Relaxed crystal structures

Zn2TeS (R3m), relaxed in HSE06+D3:
{"group": "R3m", "cell": {"a": 4.033, "c": 19.808}, "sites": [["Zn", "3a", 0, 0, 0], ["Zn", "3a", 0, 0, 0.482], ["Te", "3a", 0, 0, 0.6139], ["S", "3a", 0, 0, 0.1165]]}

Cd2TeSe (R3m), relaxed in HSE06+D3:
{"group": "R3m", "cell": {"a": 4.417, "c": 21.662}, "sites": [["Cd", "3a", 0, 0, 0], ["Cd", "3a", 0, 0, 0.4893], ["Te", "3a", 0, 0, 0.6182], ["Se", "3a", 0, 0, 0.1207]]}

Mg2SeS (R3m), relaxed in HSE06+D3:
{"group": "R3m", "cell": {"a": 4.049, "c": 19.865}, "sites": [["Mg", "3a", 0, 0, 0], ["Mg", "3a", 0, 0, 0.4926], ["Se", "3a", 0, 0, 0.6204], ["S", "3a", 0, 0, 0.1219]]}
